Relaxed structures from a DFT study of these cases:
- a 2-atom Ta cluster on Cu(111)
- a single Ta adatom on Cu(111)
- a 3-atom Ta cluster on Cu(111)
- a 4-atom Ta cluster on Cu(111)
- a 5-atom Ta cluster on Cu(111)
- a 6-atom Ta cluster on Cu(111)

They can include metastable forms and reference structures, such as a clean host or a free molecule. Learned potentials proposed many of the starting structures, and made any amorphous part.

A slab (Cu64Ta, net moment 2.5 μB), relaxed in r2SCAN+rVV10 with the first 32 atoms held:
65
Lattice="10.0709 0 0 5.0354 8.7217 0 0 0 24.7" pbc="T T F"
Cu 1.259 0.727 2
Cu 3.777 0.727 2
Cu 6.294 0.727 2
Cu 8.812 0.727 2
Cu 2.518 2.907 2
Cu 5.035 2.907 2
Cu 7.553 2.907 2
Cu 10.071 2.907 2
Cu 3.777 5.088 2
Cu 6.294 5.088 2
Cu 8.812 5.088 2
Cu 11.33 5.088 2
Cu 5.035 7.268 2
Cu 7.553 7.268 2
Cu 10.071 7.268 2
Cu 12.589 7.268 2
Cu 2.518 1.454 4.056
Cu 5.035 1.454 4.056
Cu 7.553 1.454 4.056
Cu 10.071 1.454 4.056
Cu 3.777 3.634 4.056
Cu 6.294 3.634 4.056
Cu 8.812 3.634 4.056
Cu 11.33 3.634 4.056
Cu 5.035 5.814 4.056
Cu 7.553 5.814 4.056
Cu 10.071 5.814 4.056
Cu 12.589 5.814 4.056
Cu 6.294 7.995 4.056
Cu 8.812 7.995 4.056
Cu 11.33 7.995 4.056
Cu 13.848 7.995 4.056
Cu 5.005 4.343 6.045
Cu 10.098 4.343 6.045
Cu 5.039 0.006 6.102
Cu 7.552 0.009 6.099
Cu 10.065 0.006 6.102
Cu 1.254 2.166 6.096
Cu 3.779 2.167 6.096
Cu 6.305 2.199 6.117
Cu 8.798 2.199 6.116
Cu 2.517 4.349 6.086
Cu 7.552 4.369 6.074
Cu 3.781 6.54 6.104
Cu 11.323 6.54 6.103
Cu 6.297 6.561 6.077
Cu 8.807 6.561 6.077
Cu 7.552 8.706 6.114
Cu 6.142 5.101 8.007
Cu 8.96 5.101 8.007
Cu 1.264 0.708 8.131
Cu 3.768 0.708 8.131
Cu 6.299 0.749 8.13
Cu 8.803 0.749 8.13
Cu 2.516 2.887 8.118
Cu 5.023 2.905 8.148
Cu 10.079 2.905 8.148
Cu 3.733 5.086 8.123
Cu 11.37 5.086 8.122
Cu 12.587 7.289 8.125
Cu 5.023 7.287 8.151
Cu 10.079 7.287 8.151
Cu 7.551 2.977 8.252
Cu 7.551 7.182 8.256
Ta 7.551 5.023 9.916

A slab (Cu64Ta, net moment 2.8 μB), relaxed in RPBE with the first 32 atoms held:
65
Lattice="10.3891 0 0 5.1946 8.9972 0 0 0 25.4805" pbc="T T F"
Cu 1.299 0.75 2.063
Cu 3.896 0.75 2.063
Cu 6.493 0.75 2.063
Cu 9.091 0.75 2.063
Cu 2.598 2.999 2.063
Cu 5.194 2.999 2.063
Cu 7.792 2.999 2.063
Cu 10.389 2.999 2.063
Cu 3.896 5.249 2.063
Cu 6.493 5.249 2.063
Cu 9.091 5.249 2.063
Cu 11.688 5.249 2.063
Cu 5.194 7.498 2.063
Cu 7.792 7.498 2.063
Cu 10.389 7.498 2.063
Cu 12.987 7.498 2.063
Cu 2.598 1.5 4.184
Cu 5.194 1.5 4.184
Cu 7.792 1.5 4.184
Cu 10.389 1.5 4.184
Cu 3.896 3.749 4.184
Cu 6.493 3.749 4.184
Cu 9.091 3.749 4.184
Cu 11.688 3.749 4.184
Cu 5.194 5.998 4.184
Cu 7.792 5.998 4.184
Cu 10.389 5.998 4.184
Cu 12.987 5.998 4.184
Cu 6.493 8.248 4.184
Cu 9.091 8.248 4.184
Cu 11.688 8.248 4.184
Cu 14.286 8.248 4.184
Cu 5.167 4.482 6.229
Cu 10.417 4.482 6.229
Cu 5.201 0.006 6.286
Cu 7.792 0.01 6.282
Cu 10.383 0.006 6.286
Cu 1.294 2.234 6.28
Cu 3.9 2.234 6.28
Cu 6.508 2.271 6.303
Cu 9.075 2.271 6.303
Cu 2.597 4.486 6.268
Cu 7.792 4.51 6.258
Cu 3.902 6.748 6.285
Cu 11.682 6.748 6.285
Cu 6.497 6.766 6.262
Cu 9.087 6.766 6.262
Cu 7.792 8.976 6.301
Cu 6.33 5.262 8.261
Cu 9.254 5.262 8.261
Cu 1.306 0.728 8.376
Cu 3.889 0.728 8.376
Cu 6.501 0.774 8.375
Cu 9.083 0.774 8.375
Cu 2.597 2.977 8.36
Cu 5.185 2.998 8.394
Cu 10.399 2.998 8.394
Cu 3.849 5.247 8.364
Cu 11.735 5.247 8.364
Cu 5.184 7.516 8.396
Cu 10.4 7.516 8.395
Cu 12.986 7.52 8.366
Cu 7.792 3.085 8.52
Cu 7.792 7.39 8.522
Ta 7.792 5.186 10.194

A slab (Cu64Ta, net moment 2.1 μB), relaxed in PBEsol with the first 32 atoms held:
65
Lattice="10.08 0 0 5.04 8.7295 0 0 0 24.7222" pbc="T T F"
Cu 1.26 0.728 2.002
Cu 3.78 0.728 2.002
Cu 6.3 0.728 2.002
Cu 8.82 0.728 2.002
Cu 2.52 2.91 2.002
Cu 5.04 2.91 2.002
Cu 7.56 2.91 2.002
Cu 10.08 2.91 2.002
Cu 3.78 5.093 2.002
Cu 6.3 5.093 2.002
Cu 8.82 5.093 2.002
Cu 11.34 5.093 2.002
Cu 5.04 7.275 2.002
Cu 7.56 7.275 2.002
Cu 10.08 7.275 2.002
Cu 12.6 7.275 2.002
Cu 2.52 1.455 4.06
Cu 5.04 1.455 4.06
Cu 7.56 1.455 4.06
Cu 10.08 1.455 4.06
Cu 3.78 3.637 4.06
Cu 6.3 3.637 4.06
Cu 8.82 3.637 4.06
Cu 11.34 3.637 4.06
Cu 5.04 5.819 4.06
Cu 7.56 5.819 4.06
Cu 10.08 5.819 4.06
Cu 12.6 5.819 4.06
Cu 6.3 8.002 4.06
Cu 8.82 8.002 4.06
Cu 11.34 8.002 4.06
Cu 13.861 8.002 4.06
Cu 5.01 4.346 6.046
Cu 10.111 4.346 6.046
Cu 5.047 0.008 6.107
Cu 7.56 0.01 6.102
Cu 10.074 0.008 6.108
Cu 1.256 2.167 6.102
Cu 3.784 2.167 6.102
Cu 6.314 2.204 6.121
Cu 8.806 2.204 6.121
Cu 2.52 4.351 6.09
Cu 7.56 4.377 6.085
Cu 3.787 6.546 6.107
Cu 11.334 6.546 6.107
Cu 6.304 6.568 6.081
Cu 8.817 6.568 6.081
Cu 7.56 8.711 6.12
Cu 6.125 5.111 8.016
Cu 8.996 5.111 8.016
Cu 1.269 0.705 8.138
Cu 3.772 0.705 8.138
Cu 6.309 0.755 8.137
Cu 8.812 0.755 8.137
Cu 2.52 2.887 8.122
Cu 3.731 5.092 8.128
Cu 11.39 5.092 8.128
Cu 12.6 7.3 8.127
Cu 5.03 2.908 8.154
Cu 10.091 2.908 8.154
Cu 5.027 7.299 8.158
Cu 10.093 7.299 8.157
Cu 7.56 2.991 8.268
Cu 7.56 7.17 8.279
Ta 7.561 5.022 9.877

A slab (Cu64Ta2, net moment 0.7 μB), relaxed in r2SCAN+rVV10 with the first 32 atoms held:
66
Lattice="10.0709 0 0 5.0354 8.7217 0 0 0 24.7" pbc="T T F"
Cu 1.259 0.727 2
Cu 3.777 0.727 2
Cu 6.294 0.727 2
Cu 8.812 0.727 2
Cu 2.518 2.907 2
Cu 5.035 2.907 2
Cu 7.553 2.907 2
Cu 10.071 2.907 2
Cu 3.777 5.088 2
Cu 6.294 5.088 2
Cu 8.812 5.088 2
Cu 11.33 5.088 2
Cu 5.035 7.268 2
Cu 7.553 7.268 2
Cu 10.071 7.268 2
Cu 12.589 7.268 2
Cu 2.518 1.454 4.056
Cu 5.035 1.454 4.056
Cu 7.553 1.454 4.056
Cu 10.071 1.454 4.056
Cu 3.777 3.634 4.056
Cu 6.294 3.634 4.056
Cu 8.812 3.634 4.056
Cu 11.33 3.634 4.056
Cu 5.035 5.814 4.056
Cu 7.553 5.814 4.056
Cu 10.071 5.814 4.056
Cu 12.589 5.814 4.056
Cu 6.294 7.995 4.056
Cu 8.812 7.995 4.056
Cu 11.33 7.995 4.056
Cu 13.848 7.995 4.056
Cu 5.045 0.046 6.036
Cu 8.787 6.527 6.021
Cu 11.378 6.524 6.032
Cu 0.021 0.008 6.107
Cu 2.556 0.014 6.121
Cu 7.568 0.007 6.085
Cu 1.275 2.189 6.108
Cu 3.778 2.167 6.143
Cu 6.304 2.205 6.077
Cu 8.829 2.194 6.106
Cu 5.029 4.356 6.104
Cu 7.553 4.363 6.084
Cu 10.1 4.387 6.123
Cu 12.579 4.365 6.141
Cu 3.8 6.537 6.081
Cu 6.292 6.539 6.079
Cu 10.09 7.268 7.843
Cu 1.298 0.738 8.145
Cu 8.845 0.746 8.143
Cu 6.337 0.788 8.095
Cu 5.034 2.894 8.147
Cu 7.564 2.917 8.127
Cu 10.1 2.934 8.143
Cu 3.766 5.091 8.145
Cu 6.28 5.08 8.132
Cu 8.786 5.053 8.123
Cu 5.042 7.272 8.127
Cu 7.498 7.265 8.107
Cu 12.654 7.276 8.108
Cu 2.529 2.909 8.162
Cu 3.85 0.628 8.413
Cu 11.291 5.186 8.387
Ta 9.073 6.74 10.056
Ta 11.085 7.893 10.053

A slab (Cu64Ta2), relaxed in RPBE with the first 32 atoms held:
66
Lattice="10.3891 0 0 5.1946 8.9972 0 0 0 25.4805" pbc="T T F"
Cu 1.299 0.75 2.063
Cu 3.896 0.75 2.063
Cu 6.493 0.75 2.063
Cu 9.091 0.75 2.063
Cu 2.598 2.999 2.063
Cu 5.194 2.999 2.063
Cu 7.792 2.999 2.063
Cu 10.389 2.999 2.063
Cu 3.896 5.249 2.063
Cu 6.493 5.249 2.063
Cu 9.091 5.249 2.063
Cu 11.688 5.249 2.063
Cu 5.194 7.498 2.063
Cu 7.792 7.498 2.063
Cu 10.389 7.498 2.063
Cu 12.987 7.498 2.063
Cu 2.598 1.5 4.184
Cu 5.194 1.5 4.184
Cu 7.792 1.5 4.184
Cu 10.389 1.5 4.184
Cu 3.896 3.749 4.184
Cu 6.493 3.749 4.184
Cu 9.091 3.749 4.184
Cu 11.688 3.749 4.184
Cu 5.194 5.998 4.184
Cu 7.792 5.998 4.184
Cu 10.389 5.998 4.184
Cu 12.987 5.998 4.184
Cu 6.493 8.248 4.184
Cu 9.091 8.248 4.184
Cu 11.688 8.248 4.184
Cu 14.286 8.248 4.184
Cu 6.497 2.277 6.247
Cu 6.463 6.74 6.241
Cu 9.069 6.744 6.225
Cu 11.722 6.728 6.221
Cu 0.013 0.004 6.291
Cu 2.621 0.022 6.292
Cu 5.193 0.006 6.257
Cu 3.903 2.219 6.321
Cu 1.304 2.251 6.292
Cu 9.092 2.254 6.287
Cu 2.59 4.482 6.299
Cu 5.184 4.488 6.284
Cu 7.795 4.517 6.289
Cu 10.386 4.521 6.31
Cu 14.274 6.745 6.283
Cu 12.994 8.992 6.269
Cu 10.438 7.401 8.186
Cu 6.543 0.847 8.287
Cu 7.676 7.493 8.281
Cu 1.323 0.751 8.402
Cu 9.11 0.768 8.384
Cu 2.615 2.969 8.393
Cu 5.193 2.986 8.395
Cu 7.811 3.037 8.367
Cu 10.399 3.01 8.377
Cu 3.885 5.245 8.373
Cu 6.465 5.245 8.375
Cu 5.151 7.498 8.366
Cu 12.979 7.526 8.445
Cu 11.701 5.243 8.453
Cu 9.066 5.275 8.474
Cu 3.961 0.643 8.707
Ta 9.115 7.382 10.382
Ta 11.178 8.493 10.378

A slab (Cu64Ta2), relaxed in PBEsol with the first 32 atoms held:
66
Lattice="10.08 0 0 5.04 8.7295 0 0 0 24.7222" pbc="T T F"
Cu 1.26 0.728 2.002
Cu 3.78 0.728 2.002
Cu 6.3 0.728 2.002
Cu 8.82 0.728 2.002
Cu 2.52 2.91 2.002
Cu 5.04 2.91 2.002
Cu 7.56 2.91 2.002
Cu 10.08 2.91 2.002
Cu 3.78 5.093 2.002
Cu 6.3 5.093 2.002
Cu 8.82 5.093 2.002
Cu 11.34 5.093 2.002
Cu 5.04 7.275 2.002
Cu 7.56 7.275 2.002
Cu 10.08 7.275 2.002
Cu 12.6 7.275 2.002
Cu 2.52 1.455 4.06
Cu 5.04 1.455 4.06
Cu 7.56 1.455 4.06
Cu 10.08 1.455 4.06
Cu 3.78 3.637 4.06
Cu 6.3 3.637 4.06
Cu 8.82 3.637 4.06
Cu 11.34 3.637 4.06
Cu 5.04 5.819 4.06
Cu 7.56 5.819 4.06
Cu 10.08 5.819 4.06
Cu 12.6 5.819 4.06
Cu 6.3 8.002 4.06
Cu 8.82 8.002 4.06
Cu 11.34 8.002 4.06
Cu 13.861 8.002 4.06
Cu 8.792 6.54 6.041
Cu 11.376 6.524 6.039
Cu 0.008 0.003 6.113
Cu 2.541 0.022 6.108
Cu 5.037 0.013 6.075
Cu 3.784 2.155 6.139
Cu 6.303 2.21 6.068
Cu 8.818 2.187 6.109
Cu 11.34 2.186 6.111
Cu 2.511 4.349 6.122
Cu 5.029 4.355 6.104
Cu 7.561 4.379 6.111
Cu 10.076 4.387 6.13
Cu 6.267 6.536 6.06
Cu 13.853 6.543 6.102
Cu 12.607 8.723 6.087
Cu 10.124 7.184 7.924
Cu 7.445 7.268 8.034
Cu 6.35 0.818 8.052
Cu 2.535 2.88 8.149
Cu 7.575 2.943 8.136
Cu 10.087 2.92 8.139
Cu 3.771 5.087 8.136
Cu 6.275 5.087 8.141
Cu 5.001 7.275 8.135
Cu 1.281 0.727 8.162
Cu 8.837 0.744 8.151
Cu 5.038 2.898 8.15
Cu 8.798 5.108 8.223
Cu 11.351 5.088 8.217
Cu 12.605 7.293 8.185
Cu 3.845 0.624 8.41
Ta 8.839 7.116 10.071
Ta 10.908 8.172 10.07

A slab (Cu64Ta3, net moment 1 μB), relaxed in r2SCAN+rVV10 with the first 32 atoms held:
67
Lattice="10.0709 0 0 5.0354 8.7217 0 0 0 24.7" pbc="T T F"
Cu 1.259 0.727 2
Cu 3.777 0.727 2
Cu 6.294 0.727 2
Cu 8.812 0.727 2
Cu 2.518 2.907 2
Cu 5.035 2.907 2
Cu 7.553 2.907 2
Cu 10.071 2.907 2
Cu 3.777 5.088 2
Cu 6.294 5.088 2
Cu 8.812 5.088 2
Cu 11.33 5.088 2
Cu 5.035 7.268 2
Cu 7.553 7.268 2
Cu 10.071 7.268 2
Cu 12.589 7.268 2
Cu 2.518 1.454 4.056
Cu 5.035 1.454 4.056
Cu 7.553 1.454 4.056
Cu 10.071 1.454 4.056
Cu 3.777 3.634 4.056
Cu 6.294 3.634 4.056
Cu 8.812 3.634 4.056
Cu 11.33 3.634 4.056
Cu 5.035 5.814 4.056
Cu 7.553 5.814 4.056
Cu 10.071 5.814 4.056
Cu 12.589 5.814 4.056
Cu 6.294 7.995 4.056
Cu 8.812 7.995 4.056
Cu 11.33 7.995 4.056
Cu 13.848 7.995 4.056
Cu 5.046 0.002 6.116
Cu 7.575 0.025 6.09
Cu 10.064 0.022 6.057
Cu 3.78 2.182 6.116
Cu 6.301 2.188 6.116
Cu 8.832 2.164 6.133
Cu 11.347 2.224 6.052
Cu 7.588 4.335 6.053
Cu 2.535 4.386 6.134
Cu 5.016 4.367 6.091
Cu 10.077 4.365 6.114
Cu 3.775 6.525 6.057
Cu 6.323 6.547 6.056
Cu 8.794 6.543 6.133
Cu 11.296 6.534 6.052
Cu 7.572 8.702 6.088
Cu 1.323 0.824 7.983
Cu 6.356 5.003 7.986
Cu 5.045 7.274 7.976
Cu 12.493 7.272 7.985
Cu 7.593 2.871 8.149
Cu 10.031 7.271 8.149
Cu 3.785 0.731 8.165
Cu 6.312 0.73 8.166
Cu 5.047 2.918 8.165
Cu 10.099 2.913 8.16
Cu 2.553 2.959 8.151
Cu 8.813 5.081 8.161
Cu 11.335 5.108 8.16
Cu 8.861 0.689 8.358
Cu 3.812 5.148 8.363
Cu 7.509 7.27 8.355
Ta 5.758 5.998 10.187
Ta 13.65 7.313 10.187
Ta 5.809 8.541 10.187

A slab (Cu64Ta3, net moment 0.8 μB), relaxed in r2SCAN+rVV10 with the first 32 atoms held:
67
Lattice="10.0709 0 0 5.0354 8.7217 0 0 0 24.7" pbc="T T F"
Cu 1.259 0.727 2
Cu 3.777 0.727 2
Cu 6.294 0.727 2
Cu 8.812 0.727 2
Cu 2.518 2.907 2
Cu 5.035 2.907 2
Cu 7.553 2.907 2
Cu 10.071 2.907 2
Cu 3.777 5.088 2
Cu 6.294 5.088 2
Cu 8.812 5.088 2
Cu 11.33 5.088 2
Cu 5.035 7.268 2
Cu 7.553 7.268 2
Cu 10.071 7.268 2
Cu 12.589 7.268 2
Cu 2.518 1.454 4.056
Cu 5.035 1.454 4.056
Cu 7.553 1.454 4.056
Cu 10.071 1.454 4.056
Cu 3.777 3.634 4.056
Cu 6.294 3.634 4.056
Cu 8.812 3.634 4.056
Cu 11.33 3.634 4.056
Cu 5.035 5.814 4.056
Cu 7.553 5.814 4.056
Cu 10.071 5.814 4.056
Cu 12.589 5.814 4.056
Cu 6.294 7.995 4.056
Cu 8.812 7.995 4.056
Cu 11.33 7.995 4.056
Cu 13.848 7.995 4.056
Cu 5.032 0.005 6.076
Cu 7.559 0.005 6.077
Cu 3.772 2.178 6.114
Cu 6.296 2.193 6.068
Cu 8.819 2.178 6.114
Cu 11.331 2.187 6.115
Cu 2.521 4.356 6.077
Cu 5.048 4.355 6.069
Cu 7.544 4.355 6.069
Cu 10.071 4.356 6.077
Cu 3.784 6.543 6.076
Cu 6.295 6.548 6.114
Cu 8.807 6.544 6.077
Cu 11.331 6.542 6.09
Cu 7.559 8.719 6.115
Cu 15.103 8.72 6.115
Cu 1.26 0.727 8.136
Cu 6.296 0.782 8.074
Cu 5.044 2.913 8.135
Cu 7.548 2.912 8.135
Cu 11.332 5.04 8.106
Cu 3.825 5.061 8.075
Cu 6.296 5.08 8.135
Cu 8.767 5.061 8.074
Cu 10.031 7.294 8.104
Cu 12.632 7.293 8.104
Cu 3.788 0.737 8.178
Cu 8.804 0.737 8.179
Cu 2.532 2.911 8.178
Cu 10.06 2.911 8.178
Cu 5.041 7.256 8.179
Cu 7.552 7.256 8.179
Ta 10.061 5.812 10.215
Ta 12.6 5.811 10.218
Ta 11.334 8.01 10.216

A slab (Cu64Ta3), relaxed in r2SCAN+rVV10 with the first 32 atoms held:
67
Lattice="10.0709 0 0 5.0354 8.7217 0 0 0 24.7" pbc="T T F"
Cu 1.259 0.727 2
Cu 3.777 0.727 2
Cu 6.294 0.727 2
Cu 8.812 0.727 2
Cu 2.518 2.907 2
Cu 5.035 2.907 2
Cu 7.553 2.907 2
Cu 10.071 2.907 2
Cu 3.777 5.088 2
Cu 6.294 5.088 2
Cu 8.812 5.088 2
Cu 11.33 5.088 2
Cu 5.035 7.268 2
Cu 7.553 7.268 2
Cu 10.071 7.268 2
Cu 12.589 7.268 2
Cu 2.518 1.454 4.056
Cu 5.035 1.454 4.056
Cu 7.553 1.454 4.056
Cu 10.071 1.454 4.056
Cu 3.777 3.634 4.056
Cu 6.294 3.634 4.056
Cu 8.812 3.634 4.056
Cu 11.33 3.634 4.056
Cu 5.035 5.814 4.056
Cu 7.553 5.814 4.056
Cu 10.071 5.814 4.056
Cu 12.589 5.814 4.056
Cu 6.294 7.995 4.056
Cu 8.812 7.995 4.056
Cu 11.33 7.995 4.056
Cu 13.848 7.995 4.056
Cu 5.04 0.009 6.11
Cu 7.558 0 6.119
Cu 10.062 0.017 6.075
Cu 1.26 2.178 6.098
Cu 3.748 2.154 6.052
Cu 6.31 2.176 6.095
Cu 8.819 2.193 6.116
Cu 2.538 4.357 6.118
Cu 5.03 4.354 6.064
Cu 7.563 4.365 6.087
Cu 10.098 4.354 6.074
Cu 3.773 6.526 6.11
Cu 11.329 6.544 6.114
Cu 6.292 6.566 6.054
Cu 8.805 6.561 6.092
Cu 7.541 8.708 6.115
Cu 4.93 2.837 8.022
Cu 6.23 5.176 8.024
Cu 1.257 0.731 8.149
Cu 3.75 0.69 8.144
Cu 2.515 2.897 8.144
Cu 8.923 5.128 8.075
Cu 11.373 5.092 8.148
Cu 5.02 7.336 8.071
Cu 6.278 0.684 8.204
Cu 8.827 0.709 8.179
Cu 10.127 2.911 8.171
Cu 10.081 7.272 8.151
Cu 12.604 7.265 8.181
Cu 3.779 5.078 8.258
Cu 7.545 7.247 8.253
Ta 7.527 2.95 8.423
Cu 5.239 6.131 10.077
Ta 7.621 5.085 10.216
Ta 5.71 3.597 10.258

A slab (Cu64Ta3), relaxed in RPBE with the first 32 atoms held:
67
Lattice="10.3891 0 0 5.1946 8.9972 0 0 0 25.4805" pbc="T T F"
Cu 1.299 0.75 2.063
Cu 3.896 0.75 2.063
Cu 6.493 0.75 2.063
Cu 9.091 0.75 2.063
Cu 2.598 2.999 2.063
Cu 5.194 2.999 2.063
Cu 7.792 2.999 2.063
Cu 10.389 2.999 2.063
Cu 3.896 5.249 2.063
Cu 6.493 5.249 2.063
Cu 9.091 5.249 2.063
Cu 11.688 5.249 2.063
Cu 5.194 7.498 2.063
Cu 7.792 7.498 2.063
Cu 10.389 7.498 2.063
Cu 12.987 7.498 2.063
Cu 2.598 1.5 4.184
Cu 5.194 1.5 4.184
Cu 7.792 1.5 4.184
Cu 10.389 1.5 4.184
Cu 3.896 3.749 4.184
Cu 6.493 3.749 4.184
Cu 9.091 3.749 4.184
Cu 11.688 3.749 4.184
Cu 5.194 5.998 4.184
Cu 7.792 5.998 4.184
Cu 10.389 5.998 4.184
Cu 12.987 5.998 4.184
Cu 6.493 8.248 4.184
Cu 9.091 8.248 4.184
Cu 11.688 8.248 4.184
Cu 14.286 8.248 4.184
Cu 5.192 -0.001 6.267
Cu 7.794 -0.001 6.267
Cu 3.891 2.246 6.294
Cu 9.096 2.246 6.294
Cu 6.493 2.257 6.256
Cu 11.688 2.256 6.297
Cu 2.595 4.497 6.267
Cu 5.201 4.495 6.256
Cu 7.785 4.495 6.256
Cu 10.391 4.497 6.267
Cu 11.688 6.748 6.283
Cu 3.897 6.75 6.267
Cu 6.493 6.754 6.294
Cu 9.089 6.75 6.267
Cu 7.797 8.994 6.297
Cu 15.578 8.994 6.297
Cu 6.493 0.798 8.336
Cu 3.938 5.224 8.336
Cu 9.049 5.224 8.336
Cu 1.299 0.75 8.375
Cu 3.903 0.762 8.416
Cu 9.083 0.762 8.417
Cu 2.612 2.999 8.416
Cu 5.202 3.003 8.374
Cu 7.784 3.003 8.374
Cu 10.374 2.999 8.416
Cu 6.493 5.24 8.374
Cu 11.687 5.196 8.375
Cu 5.202 7.485 8.416
Cu 7.785 7.485 8.416
Cu 10.344 7.524 8.375
Cu 13.032 7.523 8.375
Ta 10.409 6.012 10.531
Ta 12.965 6.01 10.532
Ta 11.689 8.224 10.531

A slab (Cu64Ta3), relaxed in PBEsol with the first 32 atoms held:
67
Lattice="10.08 0 0 5.04 8.7295 0 0 0 24.7222" pbc="T T F"
Cu 1.26 0.728 2.002
Cu 3.78 0.728 2.002
Cu 6.3 0.728 2.002
Cu 8.82 0.728 2.002
Cu 2.52 2.91 2.002
Cu 5.04 2.91 2.002
Cu 7.56 2.91 2.002
Cu 10.08 2.91 2.002
Cu 3.78 5.093 2.002
Cu 6.3 5.093 2.002
Cu 8.82 5.093 2.002
Cu 11.34 5.093 2.002
Cu 5.04 7.275 2.002
Cu 7.56 7.275 2.002
Cu 10.08 7.275 2.002
Cu 12.6 7.275 2.002
Cu 2.52 1.455 4.06
Cu 5.04 1.455 4.06
Cu 7.56 1.455 4.06
Cu 10.08 1.455 4.06
Cu 3.78 3.637 4.06
Cu 6.3 3.637 4.06
Cu 8.82 3.637 4.06
Cu 11.34 3.637 4.06
Cu 5.04 5.819 4.06
Cu 7.56 5.819 4.06
Cu 10.08 5.819 4.06
Cu 12.6 5.819 4.06
Cu 6.3 8.002 4.06
Cu 8.82 8.002 4.06
Cu 11.34 8.002 4.06
Cu 13.861 8.002 4.06
Cu 5.036 0.004 6.082
Cu 7.564 0.004 6.082
Cu 3.774 2.179 6.117
Cu 6.3 2.194 6.073
Cu 8.826 2.179 6.117
Cu 11.34 2.187 6.118
Cu 2.522 4.359 6.083
Cu 5.05 4.359 6.073
Cu 7.55 4.359 6.073
Cu 10.079 4.359 6.082
Cu 3.786 6.549 6.082
Cu 8.815 6.549 6.082
Cu 11.34 6.547 6.094
Cu 6.3 6.554 6.117
Cu 7.564 8.727 6.118
Cu 15.116 8.727 6.119
Cu 1.26 0.727 8.138
Cu 6.3 0.783 8.083
Cu 5.047 2.914 8.136
Cu 7.553 2.914 8.136
Cu 11.34 5.044 8.112
Cu 3.828 5.065 8.084
Cu 6.3 5.084 8.136
Cu 8.773 5.065 8.084
Cu 10.039 7.299 8.111
Cu 12.642 7.298 8.111
Cu 3.788 0.737 8.182
Cu 8.811 0.737 8.183
Cu 2.533 2.912 8.182
Cu 10.068 2.912 8.182
Cu 5.045 7.262 8.182
Cu 7.556 7.262 8.182
Ta 10.072 5.818 10.214
Ta 12.607 5.816 10.214
Ta 11.342 8.012 10.213

A slab (Cu64Ta4), relaxed in r2SCAN+rVV10 with the first 32 atoms held:
68
Lattice="10.0709 0 0 5.0354 8.7217 0 0 0 24.7" pbc="T T F"
Cu 1.259 0.727 2
Cu 3.777 0.727 2
Cu 6.294 0.727 2
Cu 8.812 0.727 2
Cu 2.518 2.907 2
Cu 5.035 2.907 2
Cu 7.553 2.907 2
Cu 10.071 2.907 2
Cu 3.777 5.088 2
Cu 6.294 5.088 2
Cu 8.812 5.088 2
Cu 11.33 5.088 2
Cu 5.035 7.268 2
Cu 7.553 7.268 2
Cu 10.071 7.268 2
Cu 12.589 7.268 2
Cu 2.518 1.454 4.056
Cu 5.035 1.454 4.056
Cu 7.553 1.454 4.056
Cu 10.071 1.454 4.056
Cu 3.777 3.634 4.056
Cu 6.294 3.634 4.056
Cu 8.812 3.634 4.056
Cu 11.33 3.634 4.056
Cu 5.035 5.814 4.056
Cu 7.553 5.814 4.056
Cu 10.071 5.814 4.056
Cu 12.589 5.814 4.056
Cu 6.294 7.995 4.056
Cu 8.812 7.995 4.056
Cu 11.33 7.995 4.056
Cu 13.848 7.995 4.056
Cu 2.536 0.006 6.096
Cu 5.038 0.004 6.098
Cu 3.784 2.18 6.077
Cu 6.311 2.181 6.095
Cu 8.807 2.186 6.072
Cu 11.315 2.172 6.059
Cu 2.521 4.367 6.082
Cu 5.036 4.365 6.106
Cu 7.563 4.362 6.132
Cu 10.081 4.377 6.087
Cu 3.783 6.545 6.107
Cu 8.81 6.543 6.113
Cu 11.331 6.545 6.094
Cu 6.302 6.55 6.13
Cu 5.038 8.709 6.069
Cu 12.572 8.71 6.07
Cu 1.25 0.666 8.088
Cu 6.313 0.722 8.141
Cu 8.776 0.701 8.053
Cu 2.478 2.882 8.052
Cu 5.091 2.889 8.122
Cu 10.023 2.95 8.081
Cu 12.591 7.281 8.141
Cu 3.832 0.743 8.178
Cu 7.572 2.899 8.205
Cu 3.776 5.118 8.169
Cu 6.304 5.095 8.169
Cu 8.839 5.115 8.187
Cu 11.358 5.134 8.158
Cu 5.031 7.274 8.198
Cu 7.586 7.291 8.191
Cu 10.085 7.281 8.154
Ta 10.035 1.481 10.161
Ta 3.697 3.494 10.165
Ta 2.463 1.294 10.387
Ta 11.254 3.667 10.379
